Relaxed point defects in Li3Ga5N6 (Cm)

Each is one defect in a periodic cell, named by the atoms that it adds and removes. Nearby atoms may have rearranged, and its site needn't be the most stable one. Unless it was free, the lattice is the bulk crystal's, which may come from another functional.

One interstitial Ga atom (Ga41Li24N48, charge +3), loosely relaxed in r2SCAN:
113
Lattice="-3.7784 6.5024 8.0333 3.7784 6.5024 -8.0333 -11.2237 0 -0.0018" pbc="T T T"
N -1.812 6.492 -7.603
N -7.415 6.485 -7.483
Li 0.084 6.492 -7.541
Ga -5.507 6.487 -6.962
Li -1.55 6.481 -5.692
Li 0.969 5.217 -5.582
Li 0.974 7.79 -5.566
Li -4.574 8.479 -5.557
Li -7.584 6.492 -5.428
N -2.715 4.933 -4.952
N -8.312 4.771 -4.942
N -2.709 8.048 -4.946
N -8.327 8.221 -4.925
N -5.586 6.489 -4.848
N 0.016 6.49 -4.547
Ga -3.657 6.487 -4.135
Ga -6.476 4.78 -4.04
Ga -0.935 4.895 -4.015
Ga -0.937 8.083 -4.014
Ga -6.491 8.2 -4.038
Li -3.741 3.165 -3.887
Li -3.727 9.821 -3.881
Li -9.333 6.502 -3.753
N -9.337 3.182 -2.166
N -3.71 6.492 -2.157
N -9.325 9.773 -2.16
N -6.516 4.844 -2.125
N -0.954 4.852 -2.096
N -6.521 8.126 -2.124
N -0.946 8.147 -2.097
N -3.702 3.212 -1.972
N -3.728 9.767 -1.965
N -9.328 6.48 -1.77
Ga -0.034 6.499 -1.614
Ga -5.537 3.236 -1.498
Ga -8.355 4.785 -1.5
Ga -2.83 4.829 -1.497
Ga -5.604 6.489 -1.541
Ga -8.359 8.184 -1.501
Ga -2.827 8.162 -1.502
Ga -5.563 9.741 -1.501
Ga 0.031 9.723 -1.482
Ga -2.781 1.636 -1.431
Ga -0.008 3.316 -1.424
Ga -2.8 11.337 -1.431
Ga -8.401 11.375 -1.412
Ga -8.321 1.6 -1.349
Li -3.719 6.493 0.338
Ga -9.274 6.483 0.369
N -5.611 6.487 0.393
N -11.23 9.705 0.443
N -2.731 1.62 0.525
N -5.599 3.233 0.523
N -11.237 3.283 0.47
N -8.347 4.834 0.458
N -2.799 4.841 0.478
N -11.246 6.489 0.454
N -8.35 8.13 0.459
N -2.797 8.139 0.48
N -5.611 9.746 0.522
N -8.389 11.406 0.515
N -2.744 11.357 0.532
N -8.375 1.58 0.552
Li -9.337 3.236 0.715
Li -9.33 9.738 0.65
Ga -3.69 3.206 0.905
Ga -6.521 4.912 0.943
Ga -0.971 4.867 0.903
Ga -6.527 8.059 0.933
Ga -0.963 8.123 0.858
Ga -3.698 9.766 0.895
Ga -6.528 11.432 0.942
Ga -6.508 1.554 0.977
Ga -0.903 1.679 0.996
Ga -0.909 11.289 0.984
Li -2.99 5.076 2.344
Li -5.303 6.475 2.307
Li -11.003 9.64 2.349
Li -11.036 3.333 2.381
Li -8.488 4.759 2.408
Li -10.995 6.501 2.398
Li -2.937 7.908 2.372
Li -8.497 8.215 2.41
Li -8.359 10.982 2.447
Li -5.721 3.251 2.549
Li -5.745 9.753 2.518
N -6.45 4.964 3.101
N -6.493 8.021 3.08
N -3.75 3.26 3.194
N -12.144 4.884 3.157
N -12.158 8.065 3.197
N -3.753 9.713 3.214
N -9.399 3.295 3.341
N -9.401 9.678 3.349
N -9.33 6.486 3.384
N -3.693 6.509 3.49
Ga -1.868 3.22 3.923
Ga -1.824 9.803 3.873
Ga -12.995 6.402 4.005
Ga -7.422 6.476 3.962
Ga -4.819 8.109 4.018
Ga -10.21 4.843 4.108
Ga -4.713 4.878 4.073
Ga -10.231 8.132 4.111
Li -2.828 8.092 5.227
N -13.099 6.517 5.949
N -7.436 6.491 5.93
N -4.697 4.843 5.982
N -10.326 4.872 6.004
N -10.297 8.113 6.01
N -4.647 8.117 5.961
Ga -9.326 6.487 6.549
Ga -3.784 6.417 6.625

One interstitial Ga atom (Ga41Li24N48, charge +1), loosely relaxed in r2SCAN:
113
Lattice="-3.7784 6.5024 8.0333 3.7784 6.5024 -8.0333 -11.2237 0 -0.0018" pbc="T T T"
N -1.835 6.497 -7.595
N -7.454 6.481 -7.465
Li 0.058 6.489 -7.47
Ga -5.532 6.486 -6.988
Li -1.617 6.478 -5.687
Li 0.937 5.187 -5.597
Li 0.942 7.809 -5.588
Li -4.638 8.497 -5.548
Li -7.578 6.491 -5.438
N -8.33 4.796 -4.955
N -2.744 4.933 -4.95
N -2.744 8.053 -4.938
N -8.347 8.189 -4.944
N -5.609 6.494 -4.849
N -0.025 6.49 -4.628
Ga -3.697 6.488 -4.142
Ga -6.517 4.774 -4.021
Ga -0.947 4.91 -4.015
Ga -0.949 8.068 -4.014
Ga -6.544 8.214 -4.017
Li -3.759 3.177 -3.879
Li -9.351 6.498 -3.857
Li -3.746 9.808 -3.864
N -9.347 3.173 -2.188
N -3.728 6.486 -2.168
N -9.323 9.757 -2.177
N -6.55 4.848 -2.107
N -0.953 4.865 -2.096
N -6.548 8.107 -2.105
N -0.936 8.123 -2.096
N -3.72 3.212 -1.983
N -3.731 9.737 -1.966
N -6.522 11.341 -1.977
N -9.334 6.472 -1.941
Ga 0.03 6.492 -1.559
Ga -2.808 1.629 -1.455
Ga -5.561 3.237 -1.516
Ga -0.017 3.286 -1.476
Ga -2.841 4.825 -1.513
Ga -8.413 4.853 -1.483
Ga -5.622 6.481 -1.545
Ga -8.412 8.098 -1.491
Ga -2.818 8.143 -1.503
Ga -5.567 9.717 -1.506
Ga 0.023 9.729 -1.511
Ga -8.339 1.596 -1.357
Ga -2.833 11.327 -1.449
Ga -8.404 11.373 -1.419
Li -3.733 6.493 0.311
N -11.243 3.25 0.416
N -2.828 4.849 0.444
N -5.622 6.482 0.389
N -11.235 9.723 0.408
N -2.758 1.624 0.504
N -5.614 3.233 0.523
N -8.366 4.846 0.475
N -11.23 6.479 0.469
N -8.367 8.113 0.468
N -2.8 8.121 0.468
Li -9.338 9.734 0.543
N -5.614 9.733 0.53
N -2.77 11.345 0.515
N -8.401 11.396 0.523
N -8.391 1.589 0.56
Li -9.352 3.238 0.611
Ga -9.267 6.482 0.809
Ga -3.704 3.223 0.91
Ga -0.996 4.82 0.878
Ga -6.53 4.908 0.948
Ga -6.533 8.055 0.931
Ga -0.961 8.144 0.879
Ga -3.702 9.738 0.916
Ga -6.541 11.418 0.93
Ga -6.531 1.565 0.985
Ga -0.925 1.674 0.99
Ga -0.931 11.288 0.982
Li -5.262 6.471 2.288
Li -10.981 9.664 2.326
Li -11.024 3.328 2.351
Li -2.917 5.148 2.358
Li -11.135 6.46 2.404
Li -2.865 7.829 2.39
Li -8.474 8.332 2.429
Li -8.404 10.973 2.447
Li -8.484 4.654 2.451
Li -5.753 9.763 2.523
Li -5.721 3.247 2.562
N -12.259 4.759 2.94
N -12.194 8.164 3.041
N -6.437 4.959 3.086
N -9.268 6.494 3.107
N -6.49 8.035 3.06
N -3.785 3.236 3.192
N -3.776 9.736 3.198
N -9.452 3.327 3.416
N -9.432 9.667 3.404
N -3.656 6.521 3.533
Ga -1.835 9.808 3.842
Ga -1.886 3.209 3.877
Ga -7.417 6.479 3.889
Ga -4.807 8.102 3.99
Ga -4.68 4.901 4.061
Ga -10.335 4.952 4.117
Ga -12.662 6.358 4.127
Ga -10.327 8.046 4.075
Li -2.826 7.983 5.152
N -7.471 6.484 5.874
N -4.679 8.108 5.935
N -4.732 4.839 5.973
N -10.298 8.114 6.01
N -13.164 6.513 6.076
Ga -3.821 6.414 6.639
Ga -9.348 6.483 6.555

N in place of one Li atom (Ga40Li23N49, charge +2), loosely relaxed in r2SCAN:
112
Lattice="-3.7784 6.5024 8.0333 3.7784 6.5024 -8.0333 -11.2237 0 -0.0018" pbc="T T T"
N -1.949 6.554 -7.609
N -7.477 6.495 -7.484
Li -0.004 6.504 -7.5
Ga -5.634 6.495 -6.817
Li -1.582 6.487 -5.673
Li 0.934 5.171 -5.592
Li 0.938 7.82 -5.581
Li -4.643 4.573 -5.511
Li -7.732 6.434 -5.479
N -8.384 4.763 -4.941
N -2.743 4.95 -4.944
N -2.628 8.036 -4.884
N -8.368 8.174 -4.94
N -5.665 6.353 -4.775
N 0 6.479 -4.62
Ga -3.677 6.536 -4.132
Ga -6.576 4.746 -3.992
Ga -0.944 4.923 -4
Ga -6.605 7.948 -4.049
Ga -0.889 8.061 -3.974
Li -3.629 9.643 -3.961
Li -9.39 6.483 -3.85
Li -3.747 3.231 -3.848
N -3.731 6.507 -2.157
N -9.363 3.283 -2.128
N -6.562 4.871 -2.081
N -0.966 4.873 -2.08
N -6.557 8.131 -2.147
N -0.948 8.142 -2.061
N -9.33 9.797 -2.128
N -9.357 6.546 -1.956
N -3.76 9.751 -2.038
Ga -8.461 1.615 -1.879
N -3.766 3.25 -1.939
Ga -2.851 1.651 -1.451
Ga -0.06 3.243 -1.522
Ga -5.604 3.255 -1.487
Ga -2.845 4.854 -1.464
Ga -8.414 4.973 -1.489
Ga -5.603 6.503 -1.52
Ga 0.015 6.51 -1.54
Ga -8.432 8.145 -1.462
Ga -2.841 8.165 -1.478
Ga -5.583 9.74 -1.526
Ga 0.006 9.76 -1.5
Ga -2.849 11.34 -1.472
Ga -8.442 11.425 -1.396
Li -9.343 3.306 0.239
N -11.24 3.227 0.407
N -5.636 6.506 0.399
N -11.245 9.75 0.42
N -2.808 1.634 0.515
N -5.656 3.251 0.543
N -8.399 4.943 0.465
N -2.78 4.855 0.512
N -11.25 6.505 0.503
Li -3.736 6.5 0.521
N -8.389 8.151 0.502
N -2.807 8.155 0.496
N -5.648 9.771 0.502
N -2.82 11.357 0.498
Li -9.348 9.8 0.639
N -8.422 11.507 0.557
Ga -0.97 1.661 0.934
Ga -3.711 3.25 0.941
Ga -0.932 4.819 0.899
Ga -9.327 6.539 0.861
Ga -6.547 8.076 0.946
Ga -0.965 8.177 0.893
Ga -0.978 11.3 0.927
Ga -6.56 4.938 0.95
Ga -3.732 9.75 0.955
Ga -6.571 11.442 0.993
Ga -6.539 1.612 1.123
N -8.528 1.77 1.266
N -8.53 2.764 2.161
Li -11.072 3.207 2.319
Li -5.37 6.491 2.326
Li -11.042 9.723 2.333
Li -8.407 4.657 2.423
Li -2.832 5.143 2.449
Li -2.829 7.807 2.441
Li -8.406 8.408 2.446
Li -11.388 6.523 2.493
Li -5.691 3.281 2.588
Li -5.754 9.747 2.569
N -12.065 4.765 3.095
N -6.511 4.956 3.105
N -6.514 8.047 3.089
N -12.149 8.17 3.143
N -9.366 2.938 3.167
N -3.74 3.258 3.21
N -9.38 6.47 3.19
N -3.794 9.739 3.192
N -3.786 6.49 3.408
N -9.417 9.713 3.363
Ga -13.071 3.23 3.941
Ga -7.433 6.5 3.931
Ga -1.897 9.761 3.873
Ga -10.395 4.997 4.047
Ga -4.719 8.059 4.027
Ga -10.301 8.162 3.99
Ga -4.705 4.933 4.052
Li -13.164 6.459 4.167
N -10.341 4.871 5.93
N -7.53 6.505 5.901
N -10.354 8.127 5.938
N -4.734 4.88 5.973
N -4.752 8.122 5.953
N -13.142 6.531 6.131
Ga -9.403 6.513 6.544
Ga -3.788 6.51 6.555

N in place of one Li atom (Ga40Li23N49, charge +4), loosely relaxed in r2SCAN:
112
Lattice="-3.7784 6.5024 8.0333 3.7784 6.5024 -8.0333 -11.2237 0 -0.0018" pbc="T T T"
N -1.818 6.503 -7.759
N -7.474 6.502 -7.539
Li -0.006 6.501 -7.449
Ga -5.545 6.502 -7.33
Li -4.698 4.652 -5.642
Li 0.915 5.14 -5.59
Li -7.485 6.502 -5.556
Li 0.914 7.867 -5.59
Li -4.696 8.352 -5.641
N -1.834 6.502 -4.952
N -8.381 4.843 -4.938
N -2.517 5.343 -4.877
N -2.514 7.66 -4.872
N -8.381 8.161 -4.938
N -5.637 6.501 -4.812
N -0.497 6.504 -4.779
Ga -6.579 4.816 -3.99
Ga -6.579 8.188 -3.989
Ga -3.992 6.5 -3.887
Ga -0.778 4.665 -3.836
Li -8.957 6.503 -3.84
Ga -0.775 8.342 -3.831
N -9.353 3.259 -2.158
N -9.351 9.745 -2.158
N -6.59 4.892 -2.078
N -6.59 8.111 -2.077
N -0.94 4.874 -2.017
N -9.395 6.501 -2.023
N -3.752 6.501 -2.041
N -0.94 8.128 -2.013
N -3.736 3.254 -1.926
N -3.736 9.747 -1.927
Ga -5.598 3.284 -1.555
Ga -5.598 9.719 -1.555
Ga -8.445 1.624 -1.526
Ga 0.02 3.202 -1.457
Ga -8.469 4.909 -1.454
Ga -8.47 8.095 -1.454
Ga 0.02 9.802 -1.458
Ga -8.444 11.379 -1.527
Ga -2.829 1.626 -1.444
Ga -2.831 4.841 -1.403
Ga -5.677 6.502 -1.447
Ga 0.037 6.501 -1.433
Ga -2.831 8.162 -1.403
Ga -2.83 11.376 -1.444
N -11.251 3.234 0.435
N -5.654 6.502 0.444
N -11.252 9.77 0.435
N -8.374 1.621 0.478
N -2.807 1.617 0.524
N -5.635 3.244 0.512
Li -9.348 3.251 0.526
N -8.417 4.903 0.493
N -2.783 4.859 0.537
N -11.248 6.502 0.544
N -8.418 8.102 0.493
N -2.783 8.145 0.537
Li -9.349 9.754 0.525
N -5.635 9.761 0.512
N -8.374 11.384 0.476
N -2.807 11.385 0.525
Ga -6.52 1.545 0.618
Li -3.748 6.501 0.594
Ga -6.52 11.461 0.623
Ga -0.96 1.661 0.946
Ga -3.71 3.247 0.873
Ga -6.579 4.92 0.945
Ga -6.58 8.084 0.945
Ga -3.711 9.756 0.879
Ga -0.961 11.342 0.945
Ga -0.94 4.815 0.98
Ga -9.33 6.502 0.976
Ga -0.94 8.188 0.979
Li -10.992 3.221 2.323
Li -5.402 6.502 2.325
Li -10.993 9.782 2.323
Li -8.478 4.554 2.395
Li -8.479 8.45 2.395
Li -5.76 3.183 2.504
Li -2.839 5.165 2.474
Li -2.837 7.835 2.474
Li -5.763 9.822 2.504
Li -11.38 6.502 2.573
N -12.126 4.789 3.095
N -6.539 4.904 3.079
N -6.54 8.099 3.078
N -12.125 8.215 3.094
N -3.771 3.258 3.198
N -9.392 6.501 3.18
N -3.772 9.747 3.199
N -9.393 3.214 3.386
N -3.824 6.501 3.406
N -9.394 9.789 3.387
Ga -13.04 3.255 3.917
Ga -7.472 6.501 3.863
Ga -13.04 9.748 3.916
Ga -10.331 4.814 3.997
Ga -4.753 4.949 4.037
Ga -4.753 8.053 4.035
Ga -10.33 8.188 3.997
Li -13.154 6.501 4.2
Li -7.662 3.583 4.269
Li -7.664 9.416 4.272
N -7.479 6.501 5.825
N -10.338 4.861 5.919
N -10.338 8.142 5.92
N -4.746 8.141 5.95
N -4.747 4.864 5.951
N -13.145 6.502 6.134
Ga -9.35 6.501 6.386
Ga -3.793 6.502 6.49

N in place of one Li atom (Ga40Li23N49, charge -2), loosely relaxed in r2SCAN:
112
Lattice="-3.7784 6.5024 8.0333 3.7784 6.5024 -8.0333 -11.2237 0 -0.0018" pbc="T T T"
N -1.86 6.545 -7.56
N -7.461 6.497 -7.499
Li 0.043 6.505 -7.416
Ga -5.531 6.507 -6.977
Li -1.595 6.443 -5.679
Li -4.652 4.559 -5.569
Li 0.82 4.941 -5.643
Li 1.036 7.734 -5.578
Li -7.642 6.433 -5.496
N -8.382 4.763 -4.956
N -2.725 4.916 -4.951
N -8.319 8.198 -4.954
N -5.616 6.283 -4.873
N -2.621 8 -4.886
N 0.028 6.418 -4.66
Ga -3.696 6.5 -4.199
Ga -6.431 7.96 -4.174
Ga -6.56 4.759 -4.003
Ga -0.945 4.882 -3.969
Ga -0.849 8.018 -4.04
Li -3.719 3.232 -3.892
Li -9.362 6.355 -3.87
Li -3.762 9.501 -3.9
N -3.733 6.462 -2.201
N -6.559 8.051 -2.223
N -9.318 9.748 -2.161
N -9.326 3.231 -2.139
N -6.576 4.849 -2.073
N -0.896 8.104 -2.118
N -3.759 3.235 -1.951
N -0.958 4.865 -2.041
N -9.339 6.451 -1.954
Ga -5.665 9.824 -1.99
N -3.706 9.717 -1.789
Ga -8.444 1.57 -1.453
Ga -5.603 3.241 -1.472
Ga 0.038 3.243 -1.476
Ga -5.616 6.485 -1.534
Ga 0.048 6.477 -1.506
Ga -2.761 8.031 -1.534
Ga -8.41 8.069 -1.515
Ga 0.016 9.749 -1.54
Ga -2.791 11.425 -1.544
Ga -2.828 1.656 -1.425
Ga -8.443 4.846 -1.395
Ga -2.841 4.828 -1.448
Ga -8.496 11.44 -1.403
Ga -3.769 9.731 0.295
N -8.387 1.512 0.438
N -11.191 3.268 0.448
N -5.654 6.501 0.392
N -2.785 8.094 0.436
N -11.266 9.753 0.382
N -5.678 9.759 0.419
N -2.789 11.372 0.43
N -2.758 1.645 0.534
N -2.79 4.836 0.516
N -11.243 6.508 0.512
N -8.4 8.086 0.461
N -8.429 11.383 0.537
N -5.645 3.238 0.566
N -8.417 4.856 0.57
Li -3.757 6.48 0.615
Li -9.357 9.73 0.557
Li -9.262 3.092 0.921
Ga -0.936 4.815 0.949
Ga -6.555 8.116 0.884
Ga -0.973 8.185 0.931
Ga -0.974 11.325 0.933
Ga -6.557 11.417 0.891
Ga -0.896 1.708 0.988
Ga -3.717 3.229 1
Ga -6.568 4.924 0.986
Ga -9.316 6.487 0.961
Ga -6.656 1.582 1.114
Li -5.443 6.556 2.332
Li -11.031 9.755 2.309
Li -2.813 5.218 2.44
Li -2.968 8.031 2.386
Li -8.445 8.41 2.433
Li -10.89 3.313 2.478
Li -11.402 6.567 2.478
Li -5.603 9.757 2.466
Li -5.75 3.243 2.614
Li -8.416 4.442 2.592
N -9.133 2.713 2.974
N -12.168 4.867 3.068
N -6.5 4.97 3.095
N -9.421 6.624 3.143
N -6.532 8.073 3.077
N -12.164 8.217 3.066
N -3.74 3.252 3.188
N -3.825 6.551 3.331
N -9.424 9.731 3.36
N -3.795 9.736 3.363
Ga -13.035 3.252 3.9
Ga -7.502 6.513 3.887
Ga -1.887 9.741 3.938
Ga -4.689 4.962 3.987
Ga -10.342 8.214 4.013
N -9.385 3.718 4.086
Ga -10.497 5.17 4.115
Li -1.969 6.596 4.105
Ga -4.739 8.101 4.058
N -4.705 4.882 5.908
N -7.527 6.526 5.866
N -10.352 8.155 5.932
N -10.441 5.063 6.036
N -13.17 6.502 6.009
N -4.743 8.126 5.988
Ga -3.752 6.514 6.542
Ga -9.404 6.583 6.601

N in place of one Li atom (Ga40Li23N49, charge +1, atomic moments summing to 0.7 μB), loosely relaxed in r2SCAN:
112
Lattice="-3.7784 6.5024 8.0333 3.7784 6.5024 -8.0333 -11.2237 0 -0.0018" pbc="T T T"
N -1.947 6.549 -7.616
N -7.478 6.494 -7.485
Li -0.007 6.5 -7.509
Ga -5.606 6.523 -6.862
Li -1.581 6.488 -5.676
Li 0.942 5.158 -5.586
Li 0.944 7.809 -5.583
Li -4.656 4.579 -5.522
Li -7.693 6.438 -5.472
N -8.376 4.761 -4.936
N -2.745 4.943 -4.942
N -2.623 8.011 -4.869
N -8.364 8.168 -4.941
N -5.653 6.367 -4.783
N 0.006 6.471 -4.624
Ga -3.687 6.535 -4.136
Ga -6.565 4.758 -3.994
Ga -0.945 4.923 -4.002
Ga -6.565 7.984 -4.048
Ga -0.887 8.054 -3.979
Li -3.712 9.58 -3.986
Li -9.38 6.486 -3.859
Li -3.752 3.233 -3.847
N -3.73 6.506 -2.154
N -9.364 3.293 -2.134
N -6.568 4.865 -2.082
N -0.97 4.877 -2.081
N -6.567 8.124 -2.131
N -0.943 8.142 -2.065
N -9.33 9.795 -2.141
N -9.367 6.554 -1.966
N -3.758 9.748 -2.036
N -3.766 3.248 -1.937
Ga -8.463 1.644 -1.7
Ga -5.603 3.25 -1.475
Ga -0.052 3.252 -1.52
Ga -2.848 4.854 -1.458
Ga -8.425 4.98 -1.49
Ga -5.606 6.498 -1.526
Ga 0.012 6.51 -1.527
Ga -8.438 8.142 -1.46
Ga -2.833 8.163 -1.481
Ga -5.585 9.735 -1.529
Ga 0.009 9.758 -1.502
Ga -2.845 11.336 -1.476
Ga -2.85 1.65 -1.447
Ga -8.436 11.427 -1.421
Li -9.352 3.354 0.331
N -11.258 3.234 0.4
N -8.386 4.991 0.443
N -5.629 6.511 0.397
N -11.246 9.749 0.419
N -2.81 1.633 0.516
N -2.792 4.85 0.516
N -11.251 6.504 0.511
Li -3.732 6.501 0.519
N -8.392 8.165 0.506
N -2.802 8.156 0.494
N -5.644 9.77 0.502
N -2.813 11.356 0.496
N -8.416 11.501 0.537
N -5.664 3.24 0.552
Li -9.348 9.81 0.621
Ga -0.97 1.659 0.939
Ga -0.945 4.818 0.923
Ga -6.556 4.937 0.944
Ga -9.329 6.554 0.888
Ga -6.551 8.076 0.946
Ga -0.962 8.176 0.918
Ga -0.969 11.305 0.935
Ga -3.725 3.244 0.957
Ga -3.727 9.75 0.951
Ga -6.571 11.441 0.99
Ga -6.584 1.595 1.139
N -8.532 1.767 1.14
N -8.513 2.816 2.123
Li -11.066 3.19 2.307
Li -5.371 6.494 2.325
Li -11.034 9.726 2.336
Li -8.392 4.653 2.39
Li -2.832 7.809 2.443
Li -2.828 5.147 2.461
Li -11.375 6.502 2.523
Li -8.417 8.408 2.456
Li -5.741 3.265 2.601
Li -5.755 9.746 2.567
N -12.079 4.763 3.081
N -6.504 4.968 3.098
N -6.515 8.05 3.09
N -12.147 8.173 3.112
N -9.403 2.994 3.21
N -3.748 3.252 3.206
N -9.379 6.472 3.183
N -3.791 9.736 3.195
N -3.785 6.492 3.414
N -9.423 9.708 3.378
Ga -13.068 3.23 3.923
Ga -7.441 6.497 3.922
Ga -1.886 9.746 3.887
Ga -10.327 4.868 3.981
Ga -4.71 4.927 4.043
Ga -4.72 8.06 4.028
Ga -10.325 8.154 4.009
Li -13.142 6.492 4.184
N -10.337 4.861 5.898
N -7.526 6.503 5.895
N -4.731 4.879 5.967
N -10.363 8.128 5.957
N -4.749 8.122 5.955
N -13.133 6.547 6.138
Ga -9.405 6.502 6.533
Ga -3.778 6.506 6.556

N in place of one Li atom (Ga40Li23N49, charge +3, atomic moments summing to 0.8 μB), loosely relaxed in r2SCAN:
112
Lattice="-3.7784 6.5024 8.0333 3.7784 6.5024 -8.0333 -11.2237 0 -0.0018" pbc="T T T"
N -1.86 6.502 -7.789
Ga -5.548 6.502 -7.694
N -7.495 6.502 -7.577
Li -0.045 6.501 -7.408
Li -4.799 4.802 -5.677
Li -4.799 8.202 -5.677
Li 0.919 5.176 -5.573
Li -7.36 6.502 -5.594
Li 0.918 7.829 -5.572
N -1.793 6.501 -5.206
N -2.523 5.315 -4.968
N -2.524 7.689 -4.969
N -8.365 4.855 -4.94
N -8.365 8.149 -4.939
N -0.461 6.502 -4.777
N -5.615 6.501 -4.662
Ga -6.553 4.833 -3.955
Ga -6.553 8.17 -3.956
Ga -0.835 4.742 -3.852
Li -8.936 6.502 -3.855
Ga -3.876 6.502 -3.889
Ga -0.836 8.261 -3.853
N -9.357 3.274 -2.171
N -9.357 9.73 -2.171
N -6.59 4.879 -2.045
N -0.941 4.871 -2.007
N -9.396 6.501 -2.026
N -3.731 6.502 -2.01
N -6.59 8.125 -2.046
N -0.941 8.133 -2.007
N -3.74 3.261 -1.934
N -3.739 9.741 -1.935
Ga -8.396 1.692 -1.547
Ga 0.015 3.216 -1.46
Ga -5.593 3.272 -1.518
Ga -5.66 6.502 -1.455
Ga -5.592 9.731 -1.519
Ga 0.015 9.789 -1.46
Ga -8.397 11.313 -1.547
Ga -2.852 1.633 -1.433
Ga -2.826 4.834 -1.384
Ga -8.471 4.916 -1.441
Ga 0.031 6.502 -1.434
Ga -8.471 8.088 -1.441
Ga -2.825 8.169 -1.384
Ga -2.852 11.37 -1.432
N -8.373 1.638 0.439
N -11.255 3.225 0.438
N -5.644 6.502 0.448
N -11.255 9.778 0.438
N -8.373 11.366 0.439
N -2.818 1.615 0.534
N -5.634 3.239 0.526
N -8.418 4.905 0.503
Li -3.738 6.501 0.532
N -8.418 8.099 0.503
N -5.634 9.764 0.526
N -2.818 11.387 0.534
Li -9.353 3.25 0.579
N -2.786 4.849 0.562
N -11.246 6.502 0.554
N -2.787 8.154 0.562
Li -9.352 9.753 0.576
Ga -6.531 1.534 0.741
Ga -6.53 11.469 0.74
Ga -0.968 1.647 0.947
Ga -3.716 3.24 0.938
Ga -6.571 4.921 0.942
Ga -6.571 8.082 0.942
Ga -3.716 9.763 0.938
Ga -0.968 11.356 0.947
Ga -0.938 4.809 0.987
Ga -9.328 6.502 1.005
Ga -0.937 8.194 0.986
Li -11.008 3.184 2.333
Li -5.375 6.502 2.331
Li -11.007 9.819 2.332
Li -8.443 4.517 2.392
Li -8.443 8.488 2.392
Li -5.782 3.169 2.516
Li -2.826 5.192 2.492
Li -2.825 7.81 2.492
Li -5.782 9.835 2.516
Li -11.393 6.502 2.587
N -12.127 4.781 3.104
N -6.537 4.905 3.08
N -6.537 8.098 3.08
N -12.126 8.223 3.103
N -3.783 3.235 3.212
N -9.388 6.502 3.172
N -3.783 9.768 3.212
N -9.389 3.188 3.354
N -9.388 9.816 3.354
N -3.815 6.502 3.472
Ga -13.052 3.23 3.905
Ga -7.469 6.502 3.866
Ga -13.052 9.774 3.905
Ga -10.31 4.794 3.968
Ga -4.759 4.919 4.033
Ga -4.759 8.084 4.033
Ga -10.309 8.209 3.968
Li -7.659 3.519 4.252
Li -13.147 6.502 4.271
Li -7.659 9.484 4.253
N -7.489 6.502 5.828
N -4.765 4.846 5.948
N -10.324 4.852 5.881
N -10.323 8.151 5.881
N -4.765 8.157 5.947
N -13.146 6.503 6.249
Ga -9.373 6.502 6.384
Ga -3.859 6.502 6.443

N in place of one Li atom (Ga40Li23N49, charge -1, atomic moments summing to 0.7 μB), loosely relaxed in r2SCAN:
112
Lattice="-3.7784 6.5024 8.0333 3.7784 6.5024 -8.0333 -11.2237 0 -0.0018" pbc="T T T"
N -1.868 6.541 -7.564
N -7.46 6.486 -7.508
Li 0.034 6.507 -7.396
Ga -5.532 6.506 -6.993
Li -1.618 6.451 -5.68
Li -4.662 4.559 -5.573
Li 0.819 4.948 -5.64
Li 1.029 7.746 -5.575
Li -7.653 6.417 -5.519
N -8.385 4.759 -4.956
N -2.73 4.92 -4.958
N -8.31 8.185 -4.962
N -5.622 6.3 -4.871
N -2.675 8.035 -4.887
N 0.005 6.433 -4.666
Ga -3.699 6.492 -4.192
Ga -6.489 7.9 -4.13
Ga -6.567 4.753 -4.004
Ga -0.949 4.885 -3.974
Ga -0.873 8.028 -4.042
Li -3.715 3.239 -3.893
Li -9.378 6.34 -3.87
Li -3.614 9.594 -3.825
N -3.734 6.464 -2.199
N -6.565 8.049 -2.206
N -9.321 9.744 -2.157
N -9.328 3.228 -2.142
N -6.579 4.848 -2.075
N -0.907 8.106 -2.121
N -3.757 3.238 -1.953
N -0.96 4.865 -2.045
N -9.341 6.453 -1.955
Ga -5.666 9.795 -1.887
N -3.702 9.728 -1.787
Ga -5.601 3.238 -1.48
Ga 0.034 3.238 -1.493
Ga -5.611 6.471 -1.525
Ga 0.043 6.48 -1.518
Ga -2.767 8.031 -1.522
Ga -8.422 8.069 -1.502
Ga 0.01 9.745 -1.537
Ga -2.784 11.435 -1.53
Ga -8.444 1.576 -1.445
Ga -2.831 1.657 -1.431
Ga -8.446 4.845 -1.406
Ga -2.841 4.829 -1.448
Ga -8.494 11.436 -1.408
Ga -3.754 9.738 0.316
N -11.198 3.25 0.436
N -5.651 6.496 0.396
N -2.787 8.094 0.44
N -11.268 9.746 0.381
N -5.679 9.755 0.393
N -2.789 11.381 0.437
N -8.403 1.535 0.458
N -2.766 1.64 0.528
N -2.782 4.838 0.52
N -11.242 6.506 0.505
N -8.398 8.091 0.465
N -8.429 11.384 0.533
N -5.641 3.238 0.559
N -8.417 4.859 0.563
Li -3.753 6.477 0.642
Li -9.359 9.732 0.552
Ga -0.911 1.681 0.949
Li -9.278 3.126 0.879
Ga -0.926 4.815 0.913
Ga -9.316 6.493 0.935
Ga -6.554 8.106 0.893
Ga -0.973 8.18 0.932
Ga -0.973 11.314 0.931
Ga -6.562 11.416 0.896
Ga -3.711 3.231 0.988
Ga -6.566 4.92 0.976
Ga -6.655 1.583 1.093
Li -5.434 6.545 2.33
Li -11.029 9.748 2.307
Li -10.999 3.285 2.405
Li -2.963 8.028 2.386
Li -8.448 8.412 2.432
Li -2.777 5.206 2.454
Li -11.393 6.554 2.473
Li -5.601 9.757 2.462
Li -5.726 3.249 2.583
Li -8.443 4.531 2.565
N -9.257 2.788 3.044
N -12.098 4.824 3.085
N -6.507 4.957 3.104
N -9.402 6.61 3.145
N -6.52 8.075 3.069
N -12.159 8.206 3.067
N -3.732 3.248 3.188
N -3.813 6.542 3.327
N -9.424 9.731 3.362
N -3.794 9.738 3.351
Ga -13.036 3.239 3.914
Ga -7.476 6.532 3.889
Ga -1.885 9.737 3.934
Ga -4.679 4.959 3.988
Ga -10.343 8.215 4.015
N -9.303 3.692 4.112
Ga -10.449 5.192 4.123
Li -1.959 6.616 4.118
Ga -4.728 8.099 4.052
N -4.704 4.878 5.907
N -7.524 6.525 5.863
N -10.353 8.146 5.935
N -10.428 5.035 6.025
N -13.16 6.503 6.016
N -4.742 8.118 5.982
Ga -3.747 6.507 6.533
Ga -9.398 6.578 6.6
